Relaxed structures from a DFT study of Al(C2H5)3 adsorbed on Al-terminated θ-CuAl2(001) precovered with 1.1 acac per nm²

They can include metastable forms and reference structures, such as a clean host or a free molecule. Learned potentials proposed many of the starting structures, and made any amorphous part.

A slab (Al81C16Cu30H29O4), relaxed in rev-vdW-DF2 with the first 60 atoms held:
160
Lattice="13.5152 0 0 0 13.5152 0 0 0 27.5" pbc="T T F"
Al 2.275 0.068 6
Al 5.474 0.428 6
Al 13.447 2.275 6
Al 3.131 2.635 6
Al 7.681 2.771 6
Al 10.88 3.131 6
Al 5.338 4.978 6
Al 8.537 5.338 6
Al 13.087 5.474 6
Al 2.771 5.834 6
Al 10.744 7.681 6
Al 0.428 8.041 6
Al 4.978 8.177 6
Al 8.177 8.537 6
Al 2.635 10.384 6
Al 5.834 10.744 6
Al 10.384 10.88 6
Al 0.068 11.24 6
Al 8.041 13.087 6
Al 11.24 13.447 6
Cu 0 0 7.218
Cu 9.461 1.352 7.218
Cu 5.406 2.703 7.218
Cu 1.352 4.055 7.218
Cu 10.812 5.406 7.218
Cu 6.758 6.758 7.218
Cu 2.703 8.109 7.218
Cu 12.164 9.461 7.218
Cu 8.109 10.812 7.218
Cu 4.055 12.164 7.218
Al 3.987 0.924 8.435
Al 7.186 1.284 8.435
Al 11.736 1.419 8.435
Al 1.419 1.779 8.435
Al 9.393 3.627 8.435
Al 12.591 3.987 8.435
Al 3.627 4.122 8.435
Al 6.826 4.482 8.435
Al 1.284 6.33 8.435
Al 4.482 6.69 8.435
Al 9.033 6.826 8.435
Al 12.232 7.186 8.435
Al 6.69 9.033 8.435
Al 9.889 9.393 8.435
Al 0.924 9.529 8.435
Al 4.122 9.889 8.435
Al 12.096 11.736 8.435
Al 1.779 12.096 8.435
Al 6.33 12.232 8.435
Al 9.529 12.591 8.435
Cu 0 0 9.653
Cu 9.461 1.352 9.653
Cu 5.406 2.703 9.653
Cu 1.352 4.055 9.653
Cu 10.812 5.406 9.653
Cu 6.758 6.758 9.653
Cu 2.703 8.109 9.653
Cu 12.164 9.461 9.653
Cu 8.109 10.812 9.653
Cu 4.055 12.164 9.653
Al 10.413 10.951 10.746
Al 2.259 0.068 10.819
Al 5.473 0.416 10.83
Al 3.103 2.615 10.786
Al 7.701 2.763 10.828
Al 10.917 3.142 10.786
Al 5.308 5.004 10.82
Al 8.548 5.31 10.768
Al 2.771 5.843 10.767
Al 10.665 7.71 10.786
Al 0.459 8.018 10.835
Al 2.652 10.391 10.822
Al 5.822 10.701 10.771
Al 0.105 11.255 10.804
Al 8.023 13.079 10.823
Al 13.458 2.304 10.893
Al 13.095 5.463 10.866
Al 4.989 8.154 10.914
Al 8.125 8.539 10.907
Al 11.27 13.494 10.866
Cu 9.438 1.336 12.134
Cu 5.434 2.707 12.122
Cu 1.359 4.09 12.065
Cu 10.853 5.467 12.139
Cu 6.765 6.729 12.076
Cu 12.198 9.458 12.137
Cu 8.112 10.777 12.108
Cu 4.001 12.206 12.136
Cu 0.035 0.066 12.213
Cu 2.739 8.126 12.183
Al 3.815 1.06 12.978
Al 3.684 4.233 13.007
Al 6.975 4.424 13.029
Al 12.424 7.185 12.96
Al 9.924 9.4 13.017
Al 1.047 9.819 12.99
Al 4.308 9.937 13.039
Al 7.13 1.135 13.081
Al 11.716 1.64 13.061
Al 9.498 3.618 13.136
Al 12.1 11.759 13.098
Al 6.309 12.137 13.113
Al 9.602 12.532 13.064
Al 8.951 6.617 13.194
Al 1.707 6.19 13.313
Al 1.316 1.967 13.352
Al 12.651 4.101 13.396
Al 4.568 6.743 13.36
Al 6.738 8.964 13.404
Al 1.911 12.493 13.494
O 0.132 6.587 14.239
O 9.308 8.13 14.246
O 5.345 7.268 14.913
O 0.886 2.565 15.009
C 13.213 5.289 14.988
C 7.971 8.468 14.973
H 11.256 6.163 15.436
H 4.316 13.007 15.366
H 1.921 0.303 15.477
H 8.671 10.48 15.479
Al 0.95 10.893 15.471
H 2.69 8.044 15.599
H 11.365 9.831 15.606
H 12.156 12.283 15.627
C 1.415 3.564 15.731
C 0.922 4.837 15.708
C 6.31 6.708 15.657
C 7.575 7.213 15.668
C 2.16 12.756 15.671
H 5.491 4.73 15.801
H 3.392 2.76 15.942
C 12.13 5.736 15.958
H 3.833 9.305 16.049
C 8.281 9.571 15.969
C 3.619 12.611 16.123
C 12.682 11.487 16.187
H 3.897 11.56 16.292
H 1.375 5.558 16.404
H 8.299 6.769 16.367
C 2.959 8.738 16.412
H 11.782 4.867 16.538
C 5.893 5.516 16.465
H 7.35 9.847 16.489
C 11.714 10.346 16.518
C 2.589 3.174 16.58
H 1.504 12.596 16.554
H 12.516 6.493 16.665
H 9.012 9.237 16.726
C 1.781 9.638 16.781
H 6.729 5.103 17.044
H 2.985 4.023 17.15
H 0.938 9.008 17.122
H 12.191 9.578 17.148
H 10.82 10.7 17.054
H 12.983 11.99 17.131
H 3.806 13.161 17.06
H 5.078 5.798 17.151
H 2.296 2.374 17.279
H 3.311 8.125 17.26
H 2.04 10.269 17.655

A slab (Al81C16Cu30H29O4), relaxed in rev-vdW-DF2 with the first 60 atoms held:
160
Lattice="13.5152 0 0 0 13.5152 0 0 0 27.5" pbc="T T F"
Al 2.275 0.068 6
Al 5.474 0.428 6
Al 13.447 2.275 6
Al 3.131 2.635 6
Al 7.681 2.771 6
Al 10.88 3.131 6
Al 5.338 4.978 6
Al 8.537 5.338 6
Al 13.087 5.474 6
Al 2.771 5.834 6
Al 10.744 7.681 6
Al 0.428 8.041 6
Al 4.978 8.177 6
Al 8.177 8.537 6
Al 2.635 10.384 6
Al 5.834 10.744 6
Al 10.384 10.88 6
Al 0.068 11.24 6
Al 8.041 13.087 6
Al 11.24 13.447 6
Cu 0 0 7.218
Cu 9.461 1.352 7.218
Cu 5.406 2.703 7.218
Cu 1.352 4.055 7.218
Cu 10.812 5.406 7.218
Cu 6.758 6.758 7.218
Cu 2.703 8.109 7.218
Cu 12.164 9.461 7.218
Cu 8.109 10.812 7.218
Cu 4.055 12.164 7.218
Al 3.987 0.924 8.435
Al 7.186 1.284 8.435
Al 11.736 1.419 8.435
Al 1.419 1.779 8.435
Al 9.393 3.627 8.435
Al 12.591 3.987 8.435
Al 3.627 4.122 8.435
Al 6.826 4.482 8.435
Al 1.284 6.33 8.435
Al 4.482 6.69 8.435
Al 9.033 6.826 8.435
Al 12.232 7.186 8.435
Al 6.69 9.033 8.435
Al 9.889 9.393 8.435
Al 0.924 9.529 8.435
Al 4.122 9.889 8.435
Al 12.096 11.736 8.435
Al 1.779 12.096 8.435
Al 6.33 12.232 8.435
Al 9.529 12.591 8.435
Cu 0 0 9.653
Cu 9.461 1.352 9.653
Cu 5.406 2.703 9.653
Cu 1.352 4.055 9.653
Cu 10.812 5.406 9.653
Cu 6.758 6.758 9.653
Cu 2.703 8.109 9.653
Cu 12.164 9.461 9.653
Cu 8.109 10.812 9.653
Cu 4.055 12.164 9.653
Al 10.408 10.953 10.746
Al 2.252 0.066 10.819
Al 5.472 0.418 10.83
Al 3.102 2.614 10.786
Al 7.696 2.756 10.836
Al 10.92 3.137 10.784
Al 5.316 5 10.823
Al 8.542 5.295 10.759
Al 2.778 5.842 10.769
Al 10.652 7.711 10.781
Al 0.453 8.008 10.828
Al 2.644 10.398 10.799
Al 5.825 10.704 10.767
Al 0.094 11.262 10.795
Al 8.017 13.079 10.816
Al 13.462 2.302 10.9
Al 13.097 5.457 10.865
Al 4.994 8.157 10.913
Al 8.098 8.546 10.94
Al 11.266 13.496 10.867
Cu 9.433 1.333 12.135
Cu 5.432 2.707 12.128
Cu 1.371 4.09 12.069
Cu 10.856 5.455 12.129
Cu 6.767 6.724 12.083
Cu 12.194 9.455 12.13
Cu 8.096 10.772 12.115
Cu 3.994 12.216 12.13
Cu 0.026 0.057 12.218
Cu 2.735 8.132 12.172
Al 1.041 9.841 12.939
Al 3.809 1.059 12.971
Al 3.695 4.242 13.016
Al 6.971 4.427 13.048
Al 12.415 7.178 12.956
Al 9.927 9.407 13.021
Al 4.301 9.962 13.012
Al 7.124 1.125 13.082
Al 11.71 1.633 13.063
Al 9.492 3.619 13.129
Al 8.979 6.653 13.139
Al 12.06 11.759 13.086
Al 6.295 12.126 13.123
Al 9.561 12.534 13.075
Al 1.691 6.204 13.312
Al 4.545 6.751 13.34
Al 1.315 1.957 13.356
Al 12.652 4.088 13.376
Al 1.905 12.499 13.506
Al 6.65 8.868 13.557
O 0.114 6.577 14.245
O 9.334 8.118 14.253
O 5.461 7.506 14.791
O 0.895 2.546 15.017
C 13.206 5.263 14.976
C 8.05 8.522 15.02
H 11.236 6.106 15.428
H 8.852 10.521 15.404
H 4.204 13.48 15.409
Al 1.284 10.708 15.456
H 1.724 0.238 15.555
H 12.093 8.979 15.602
C 1.416 3.553 15.732
C 0.917 4.822 15.699
C 6.298 6.901 15.681
C 2.159 12.744 15.687
H 5.32 4.998 15.835
C 7.581 7.33 15.778
H 3.613 9.573 15.835
H 3.399 2.766 15.949
C 12.105 5.664 15.945
H 12.312 11.485 15.904
C 8.46 9.647 15.954
H 2.282 8.462 16.066
H 4.13 11.862 16.11
C 3.632 12.843 16.104
C 2.615 9.491 16.306
H 1.361 5.549 16.395
C 13.033 10.797 16.385
H 11.755 4.765 16.477
C 5.693 5.803 16.493
H 8.234 6.88 16.538
H 7.58 9.987 16.523
C 2.592 3.173 16.584
C 12.4 9.411 16.57
H 1.568 12.428 16.577
H 12.469 6.389 16.694
H 9.23 9.314 16.672
H 13.109 8.699 17.024
H 4.824 6.183 17.055
H 3.739 13.283 17.11
H 2.979 4.027 17.156
H 6.422 5.379 17.195
H 11.505 9.433 17.214
H 2.304 2.372 17.284
H 13.232 11.249 17.379
C 2.733 9.659 17.83
H 3.096 10.663 18.106
H 3.432 8.933 18.279
H 1.76 9.522 18.33

A slab (Al81C16Cu30H29O4), relaxed in rev-vdW-DF2 with the first 60 atoms held:
160
Lattice="13.5152 0 0 0 13.5152 0 0 0 27.5" pbc="T T F"
Al 2.275 0.068 6
Al 5.474 0.428 6
Al 13.447 2.275 6
Al 3.131 2.635 6
Al 7.681 2.771 6
Al 10.88 3.131 6
Al 5.338 4.978 6
Al 8.537 5.338 6
Al 13.087 5.474 6
Al 2.771 5.834 6
Al 10.744 7.681 6
Al 0.428 8.041 6
Al 4.978 8.177 6
Al 8.177 8.537 6
Al 2.635 10.384 6
Al 5.834 10.744 6
Al 10.384 10.88 6
Al 0.068 11.24 6
Al 8.041 13.087 6
Al 11.24 13.447 6
Cu 0 0 7.218
Cu 9.461 1.352 7.218
Cu 5.406 2.703 7.218
Cu 1.352 4.055 7.218
Cu 10.812 5.406 7.218
Cu 6.758 6.758 7.218
Cu 2.703 8.109 7.218
Cu 12.164 9.461 7.218
Cu 8.109 10.812 7.218
Cu 4.055 12.164 7.218
Al 3.987 0.924 8.435
Al 7.186 1.284 8.435
Al 11.736 1.419 8.435
Al 1.419 1.779 8.435
Al 9.393 3.627 8.435
Al 12.591 3.987 8.435
Al 3.627 4.122 8.435
Al 6.826 4.482 8.435
Al 1.284 6.33 8.435
Al 4.482 6.69 8.435
Al 9.033 6.826 8.435
Al 12.232 7.186 8.435
Al 6.69 9.033 8.435
Al 9.889 9.393 8.435
Al 0.924 9.529 8.435
Al 4.122 9.889 8.435
Al 12.096 11.736 8.435
Al 1.779 12.096 8.435
Al 6.33 12.232 8.435
Al 9.529 12.591 8.435
Cu 0 0 9.653
Cu 9.461 1.352 9.653
Cu 5.406 2.703 9.653
Cu 1.352 4.055 9.653
Cu 10.812 5.406 9.653
Cu 6.758 6.758 9.653
Cu 2.703 8.109 9.653
Cu 12.164 9.461 9.653
Cu 8.109 10.812 9.653
Cu 4.055 12.164 9.653
Al 10.408 10.953 10.746
Al 2.252 0.067 10.819
Al 5.471 0.418 10.83
Al 3.102 2.614 10.787
Al 7.696 2.756 10.836
Al 10.92 3.137 10.784
Al 5.316 5 10.823
Al 8.542 5.295 10.759
Al 2.778 5.842 10.768
Al 10.652 7.711 10.781
Al 0.453 8.007 10.827
Al 2.644 10.398 10.799
Al 5.824 10.704 10.768
Al 0.094 11.262 10.795
Al 8.017 13.08 10.816
Al 13.462 2.302 10.9
Al 13.097 5.457 10.865
Al 4.994 8.157 10.913
Al 8.097 8.546 10.94
Al 11.266 13.496 10.867
Cu 9.433 1.333 12.135
Cu 5.432 2.708 12.128
Cu 1.37 4.089 12.07
Cu 10.856 5.455 12.129
Cu 6.767 6.724 12.083
Cu 12.193 9.454 12.13
Cu 8.095 10.772 12.115
Cu 3.994 12.216 12.13
Cu 0.026 0.057 12.218
Cu 2.735 8.132 12.172
Al 1.04 9.839 12.938
Al 3.808 1.059 12.972
Al 3.694 4.242 13.016
Al 6.971 4.427 13.048
Al 12.415 7.178 12.956
Al 9.926 9.408 13.022
Al 4.3 9.963 13.013
Al 7.124 1.126 13.082
Al 11.71 1.632 13.063
Al 9.492 3.619 13.129
Al 8.978 6.654 13.139
Al 12.06 11.758 13.086
Al 6.296 12.128 13.122
Al 9.562 12.534 13.074
Al 1.692 6.203 13.311
Al 4.544 6.751 13.34
Al 1.315 1.956 13.357
Al 12.652 4.088 13.377
Al 1.905 12.495 13.504
Al 6.649 8.868 13.555
O 0.115 6.577 14.245
O 9.333 8.119 14.253
O 5.459 7.507 14.791
O 0.893 2.545 15.017
C 13.206 5.264 14.977
C 8.048 8.522 15.019
H 11.237 6.11 15.428
H 8.85 10.521 15.404
H 4.221 13.434 15.4
Al 1.269 10.71 15.455
H 1.742 0.235 15.552
H 12.063 9.001 15.607
C 1.414 3.551 15.733
C 0.916 4.821 15.701
C 6.296 6.901 15.681
C 2.163 12.736 15.686
H 5.32 4.997 15.833
C 7.58 7.33 15.777
H 3.581 9.543 15.842
C 12.106 5.668 15.946
H 12.299 11.507 15.898
H 3.396 2.762 15.953
C 8.456 9.648 15.954
H 2.233 8.451 16.064
H 4.119 11.827 16.125
C 3.638 12.816 16.104
C 2.58 9.474 16.308
H 1.36 5.547 16.398
C 13.017 10.817 16.38
H 11.755 4.771 16.48
C 5.692 5.802 16.492
H 8.233 6.88 16.536
H 7.574 9.988 16.52
C 2.588 3.17 16.587
C 12.375 9.436 16.572
H 1.568 12.43 16.577
H 12.472 6.395 16.692
H 9.223 9.315 16.675
H 13.079 8.721 17.028
H 4.823 6.182 17.054
H 3.751 13.269 17.103
H 2.975 4.022 17.16
H 6.421 5.379 17.194
H 11.481 9.467 17.217
H 2.298 2.368 17.286
H 13.219 11.271 17.372
C 2.692 9.637 17.833
H 3.07 10.633 18.114
H 3.377 8.898 18.284
H 1.715 9.514 18.327

A slab (Al81C16Cu30H29O4), relaxed in rev-vdW-DF2 with the first 60 atoms held:
160
Lattice="13.5152 0 0 0 13.5152 0 0 0 27.5" pbc="T T F"
Al 2.275 0.068 6
Al 5.474 0.428 6
Al 13.447 2.275 6
Al 3.131 2.635 6
Al 7.681 2.771 6
Al 10.88 3.131 6
Al 5.338 4.978 6
Al 8.537 5.338 6
Al 13.087 5.474 6
Al 2.771 5.834 6
Al 10.744 7.681 6
Al 0.428 8.041 6
Al 4.978 8.177 6
Al 8.177 8.537 6
Al 2.635 10.384 6
Al 5.834 10.744 6
Al 10.384 10.88 6
Al 0.068 11.24 6
Al 8.041 13.087 6
Al 11.24 13.447 6
Cu 0 0 7.218
Cu 9.461 1.352 7.218
Cu 5.406 2.703 7.218
Cu 1.352 4.055 7.218
Cu 10.812 5.406 7.218
Cu 6.758 6.758 7.218
Cu 2.703 8.109 7.218
Cu 12.164 9.461 7.218
Cu 8.109 10.812 7.218
Cu 4.055 12.164 7.218
Al 3.987 0.924 8.435
Al 7.186 1.284 8.435
Al 11.736 1.419 8.435
Al 1.419 1.779 8.435
Al 9.393 3.627 8.435
Al 12.591 3.987 8.435
Al 3.627 4.122 8.435
Al 6.826 4.482 8.435
Al 1.284 6.33 8.435
Al 4.482 6.69 8.435
Al 9.033 6.826 8.435
Al 12.232 7.186 8.435
Al 6.69 9.033 8.435
Al 9.889 9.393 8.435
Al 0.924 9.529 8.435
Al 4.122 9.889 8.435
Al 12.096 11.736 8.435
Al 1.779 12.096 8.435
Al 6.33 12.232 8.435
Al 9.529 12.591 8.435
Cu 0 0 9.653
Cu 9.461 1.352 9.653
Cu 5.406 2.703 9.653
Cu 1.352 4.055 9.653
Cu 10.812 5.406 9.653
Cu 6.758 6.758 9.653
Cu 2.703 8.109 9.653
Cu 12.164 9.461 9.653
Cu 8.109 10.812 9.653
Cu 4.055 12.164 9.653
Al 13.43 2.301 10.782
Al 3.127 2.615 10.762
Al 7.697 2.819 10.756
Al 10.903 3.133 10.792
Al 5.28 4.968 10.816
Al 8.558 5.343 10.825
Al 0.439 8.015 10.808
Al 4.991 8.199 10.785
Al 8.209 8.528 10.819
Al 2.606 10.395 10.817
Al 5.833 10.729 10.762
Al 10.404 10.905 10.8
Al 0.092 11.238 10.793
Al 7.975 13.104 10.832
Al 11.264 13.456 10.843
Al 2.302 0.065 10.903
Al 5.404 0.45 10.941
Al 13.107 5.467 10.88
Al 2.736 5.835 10.876
Al 10.772 7.67 10.852
Cu 9.478 1.33 12.143
Cu 5.385 2.702 12.143
Cu 1.351 4.076 12.064
Cu 2.707 8.081 12.131
Cu 12.18 9.467 12.106
Cu 8.114 10.839 12.138
Cu 4.049 12.158 12.084
Cu 0.045 0.004 12.152
Cu 10.878 5.401 12.178
Cu 6.746 6.727 12.151
Al 7.206 1.281 13.023
Al 11.836 1.642 13.006
Al 1.495 1.821 13.009
Al 6.967 4.406 13.036
Al 4.458 6.551 12.987
Al 4.172 9.861 13.047
Al 9.704 12.529 13.04
Al 9.454 3.609 13.135
Al 9.06 6.861 13.107
Al 12.431 7.202 13.059
Al 6.663 9.036 13.085
Al 9.892 9.352 13.077
Al 0.966 9.646 13.06
Al 12.193 11.709 13.139
Al 6.242 12.045 13.164
Al 3.476 3.725 13.291
Al 1.827 12.145 13.332
Al 12.724 4.124 13.396
Al 1.364 6.288 13.388
Al 3.912 0.78 13.573
O 3.843 5.303 14.242
O 6.597 0.005 14.264
O 2.714 12.945 14.797
C 5.319 0.42 15.03
C 2.546 5.735 14.987
O 13.332 4.545 15.053
H 10.498 3.282 15.323
H 6.125 2.421 15.402
H 3.388 7.708 15.419
H 10.797 0.308 15.568
C 0.833 4.019 15.747
C 2.101 4.516 15.715
C 3.545 12.337 15.696
C 4.833 12.754 15.794
C 2.975 6.832 15.949
H 2.54 10.449 15.868
C 5.751 1.543 15.959
H 13.47 2.08 15.964
H 9.486 5.527 16.071
H 8.972 3.061 16.182
C 10.018 3.403 16.324
H 12.226 11.892 16.336
H 13.201 13.369 16.297
H 2.835 4.053 16.392
H 2.098 7.173 16.522
C 2.929 11.253 16.517
C 11.058 0.219 16.642
H 4.89 1.877 16.559
C 0.467 2.832 16.592
H 5.478 12.297 16.556
H 6.543 1.206 16.653
H 3.735 6.465 16.664
C 10.057 4.872 16.755
H 11.091 5.253 16.773
C 12.336 12.894 16.791
H 1.341 2.361 17.062
H 2.068 11.646 17.082
H 10.205 13.173 17.078
H 3.657 10.824 17.218
Al 10.94 2.035 17.422
H 13.294 3.154 17.395
H 9.634 5.01 17.762
H 12.609 12.742 17.847
C 11.426 2.443 19.296
H 11.799 3.482 19.353
H 13.377 1.452 19.494
H 10.468 2.473 19.854
H 12.014 0.454 20.015
C 12.399 1.485 20.001
H 12.589 1.774 21.047

A slab (Al81C16Cu30H29O4), relaxed in rev-vdW-DF2 with the first 60 atoms held:
160
Lattice="13.5152 0 0 0 13.5152 0 0 0 32.5" pbc="T T F"
Al 2.275 0.068 6
Al 5.474 0.428 6
Al 13.447 2.275 6
Al 3.131 2.635 6
Al 7.681 2.771 6
Al 10.88 3.131 6
Al 5.338 4.978 6
Al 8.537 5.338 6
Al 13.087 5.474 6
Al 2.771 5.834 6
Al 10.744 7.681 6
Al 0.428 8.041 6
Al 4.978 8.177 6
Al 8.177 8.537 6
Al 2.635 10.384 6
Al 5.834 10.744 6
Al 10.384 10.88 6
Al 0.068 11.24 6
Al 8.041 13.087 6
Al 11.24 13.447 6
Cu 0 0 7.218
Cu 9.461 1.352 7.218
Cu 5.406 2.703 7.218
Cu 1.352 4.055 7.218
Cu 10.812 5.406 7.218
Cu 6.758 6.758 7.218
Cu 2.703 8.109 7.218
Cu 12.164 9.461 7.218
Cu 8.109 10.812 7.218
Cu 4.055 12.164 7.218
Al 3.987 0.924 8.435
Al 7.186 1.284 8.435
Al 11.736 1.419 8.435
Al 1.419 1.779 8.435
Al 9.393 3.627 8.435
Al 12.591 3.987 8.435
Al 3.627 4.122 8.435
Al 6.826 4.482 8.435
Al 1.284 6.33 8.435
Al 4.482 6.69 8.435
Al 9.033 6.826 8.435
Al 12.232 7.186 8.435
Al 6.69 9.033 8.435
Al 9.889 9.393 8.435
Al 0.924 9.529 8.435
Al 4.122 9.889 8.435
Al 12.096 11.736 8.435
Al 1.779 12.096 8.435
Al 6.33 12.232 8.435
Al 9.529 12.591 8.435
Cu 0 0 9.653
Cu 9.461 1.352 9.653
Cu 5.406 2.703 9.653
Cu 1.352 4.055 9.653
Cu 10.812 5.406 9.653
Cu 6.758 6.758 9.653
Cu 2.703 8.109 9.653
Cu 12.164 9.461 9.653
Cu 8.109 10.812 9.653
Cu 4.055 12.164 9.653
Al 2.275 0.097 10.782
Al 5.466 0.422 10.836
Al 3.114 2.626 10.824
Al 7.689 2.763 10.832
Al 10.916 3.139 10.785
Al 5.306 5.003 10.811
Al 8.54 5.306 10.764
Al 2.767 5.843 10.776
Al 10.657 7.699 10.776
Al 0.449 7.995 10.818
Al 2.652 10.383 10.838
Al 5.827 10.692 10.773
Al 10.413 10.945 10.758
Al 0.102 11.252 10.812
Al 8.013 13.078 10.819
Al 13.465 2.312 10.903
Al 13.095 5.441 10.877
Al 4.986 8.148 10.921
Al 8.116 8.536 10.908
Al 11.257 13.488 10.853
Cu 9.428 1.334 12.131
Cu 5.406 2.688 12.136
Cu 1.372 4.071 12.079
Cu 10.846 5.446 12.131
Cu 6.756 6.732 12.087
Cu 12.193 9.444 12.142
Cu 8.115 10.775 12.116
Cu 4.042 12.189 12.104
Cu 13.508 0.087 12.166
Cu 2.734 8.113 12.201
Al 12.406 7.166 12.949
Al 3.801 0.972 13.037
Al 3.704 4.265 13.011
Al 6.939 4.422 13.036
Al 9.915 9.353 12.996
Al 4.308 9.933 13.045
Al 7.127 1.144 13.087
Al 11.703 1.629 13.054
Al 9.468 3.616 13.125
Al 0.996 9.701 13.056
Al 12.099 11.755 13.102
Al 6.309 12.144 13.12
Al 1.782 12.204 13.137
Al 9.598 12.537 13.062
Al 8.941 6.578 13.191
Al 1.687 6.178 13.325
Al 1.33 1.888 13.379
Al 12.665 4.07 13.403
Al 4.576 6.77 13.395
Al 6.747 8.971 13.436
O 0.103 6.579 14.24
O 9.312 8.085 14.233
O 5.346 7.334 14.944
O 0.824 2.594 14.971
C 13.18 5.284 14.987
C 8.007 8.482 14.992
H 11.201 6.125 15.404
H 8.799 10.478 15.42
C 1.371 3.563 15.718
C 0.883 4.837 15.718
C 6.304 6.77 15.703
C 7.576 7.257 15.718
H 3.363 2.79 15.891
H 5.471 4.8 15.859
C 12.078 5.72 15.939
C 8.424 9.586 15.951
H 1.327 5.548 16.43
H 8.287 6.805 16.424
C 2.549 3.147 16.547
H 11.739 4.849 16.523
C 5.87 5.591 16.519
H 7.552 9.896 16.547
H 12.441 6.49 16.643
H 9.209 9.235 16.645
H 6.696 5.179 17.112
H 2.273 2.3 17.195
H 2.924 3.972 17.165
H 5.049 5.884 17.193
H 0.611 8.227 18.325
H 12.46 8.825 18.367
H 12.821 7.187 18.917
C 13.197 8.221 18.919
H 9.936 8.679 18.98
H 10.259 6.993 19.388
H 8.622 7.65 19.569
C 9.692 7.883 19.7
C 13.411 8.743 20.348
H 0.316 9.767 20.316
H 0.691 8.154 20.846
C 10.027 8.298 21.141
H 9.391 9.153 21.441
Al 11.885 8.8 21.605
H 9.73 7.495 21.842
H 0.451 10.721 23.133
C 12.242 9.398 23.455
H 0.896 9.068 23.561
H 11.524 10.201 23.705
C 0.161 9.863 23.758
H 11.964 8.571 24.136
H 0.292 10.17 24.808

A slab (Al81C16Cu30H29O4), relaxed in rev-vdW-DF2 with the first 60 atoms held:
160
Lattice="13.5152 0 0 0 13.5152 0 0 0 32.5" pbc="T T F"
Al 2.275 0.068 6
Al 5.474 0.428 6
Al 13.447 2.275 6
Al 3.131 2.635 6
Al 7.681 2.771 6
Al 10.88 3.131 6
Al 5.338 4.978 6
Al 8.537 5.338 6
Al 13.087 5.474 6
Al 2.771 5.834 6
Al 10.744 7.681 6
Al 0.428 8.041 6
Al 4.978 8.177 6
Al 8.177 8.537 6
Al 2.635 10.384 6
Al 5.834 10.744 6
Al 10.384 10.88 6
Al 0.068 11.24 6
Al 8.041 13.087 6
Al 11.24 13.447 6
Cu 0 0 7.218
Cu 9.461 1.352 7.218
Cu 5.406 2.703 7.218
Cu 1.352 4.055 7.218
Cu 10.812 5.406 7.218
Cu 6.758 6.758 7.218
Cu 2.703 8.109 7.218
Cu 12.164 9.461 7.218
Cu 8.109 10.812 7.218
Cu 4.055 12.164 7.218
Al 3.987 0.924 8.435
Al 7.186 1.284 8.435
Al 11.736 1.419 8.435
Al 1.419 1.779 8.435
Al 9.393 3.627 8.435
Al 12.591 3.987 8.435
Al 3.627 4.122 8.435
Al 6.826 4.482 8.435
Al 1.284 6.33 8.435
Al 4.482 6.69 8.435
Al 9.033 6.826 8.435
Al 12.232 7.186 8.435
Al 6.69 9.033 8.435
Al 9.889 9.393 8.435
Al 0.924 9.529 8.435
Al 4.122 9.889 8.435
Al 12.096 11.736 8.435
Al 1.779 12.096 8.435
Al 6.33 12.232 8.435
Al 9.529 12.591 8.435
Cu 0 0 9.653
Cu 9.461 1.352 9.653
Cu 5.406 2.703 9.653
Cu 1.352 4.055 9.653
Cu 10.812 5.406 9.653
Cu 6.758 6.758 9.653
Cu 2.703 8.109 9.653
Cu 12.164 9.461 9.653
Cu 8.109 10.812 9.653
Cu 4.055 12.164 9.653
Al 2.274 0.097 10.782
Al 5.464 0.423 10.838
Al 3.114 2.627 10.824
Al 7.689 2.765 10.833
Al 10.915 3.14 10.785
Al 5.309 5.003 10.811
Al 8.541 5.308 10.767
Al 2.77 5.842 10.775
Al 10.657 7.699 10.778
Al 0.45 7.992 10.816
Al 2.656 10.382 10.839
Al 5.827 10.694 10.772
Al 10.412 10.946 10.756
Al 0.104 11.252 10.811
Al 8.01 13.08 10.818
Al 13.464 2.313 10.902
Al 13.095 5.437 10.88
Al 4.987 8.149 10.92
Al 8.116 8.535 10.909
Al 11.256 13.49 10.853
Cu 9.429 1.335 12.131
Cu 5.406 2.687 12.135
Cu 1.374 4.07 12.079
Cu 10.849 5.445 12.137
Cu 6.755 6.731 12.086
Cu 12.192 9.441 12.142
Cu 8.114 10.774 12.113
Cu 4.041 12.19 12.104
Cu 13.504 0.085 12.165
Cu 2.736 8.113 12.2
Al 3.799 0.973 13.037
Al 3.706 4.263 13.011
Al 6.934 4.424 13.042
Al 12.412 7.162 12.952
Al 9.913 9.354 12.996
Al 4.307 9.934 13.046
Al 7.129 1.145 13.087
Al 11.703 1.633 13.055
Al 9.464 3.618 13.125
Al 0.995 9.697 13.054
Al 12.09 11.752 13.097
Al 6.31 12.143 13.119
Al 1.778 12.198 13.133
Al 9.592 12.538 13.062
Al 8.939 6.576 13.196
Al 1.694 6.176 13.326
Al 1.328 1.884 13.373
Al 12.675 4.069 13.419
Al 4.574 6.771 13.392
Al 6.743 8.969 13.435
O 0.115 6.581 14.245
O 9.309 8.087 14.234
O 5.34 7.343 14.94
O 0.82 2.599 14.962
C 13.198 5.289 14.998
C 8.004 8.479 14.989
H 11.234 6.152 15.441
H 8.8 10.471 15.425
C 1.385 3.559 15.709
C 0.906 4.836 15.718
C 6.294 6.774 15.7
C 7.57 7.253 15.711
H 3.366 2.757 15.863
H 5.46 4.805 15.861
C 12.11 5.73 15.964
C 8.412 9.582 15.952
H 1.358 5.542 16.43
H 8.281 6.796 16.413
C 2.564 3.126 16.527
H 11.766 4.858 16.542
C 5.849 5.602 16.52
H 7.531 9.9 16.531
H 12.49 6.487 16.672
H 9.183 9.23 16.661
H 2.958 3.946 17.142
H 6.667 5.194 17.127
H 2.283 2.283 17.177
H 5.019 5.899 17.18
H 2.8 6.065 18.497
H 2.582 7.82 18.547
C 2.789 6.937 19.172
H 3.811 7.058 19.562
H 0.754 6.602 19.87
H 4.039 9.634 20.066
C 1.758 6.78 20.301
H 1.966 5.85 20.867
C 4.16 9.698 21.158
H 4.762 10.596 21.367
H 4.764 8.828 21.461
H 12.091 7.011 21.598
H 2.243 10.635 21.579
Al 1.553 8.213 21.652
C 2.803 9.727 21.879
C 12.5 6.994 22.62
H 12.973 6.009 22.754
H 12.98 9.114 22.773
C 13.499 8.139 22.851
H 2.956 9.861 22.967
H 11.643 7.037 23.311
H 0.349 8.117 23.895
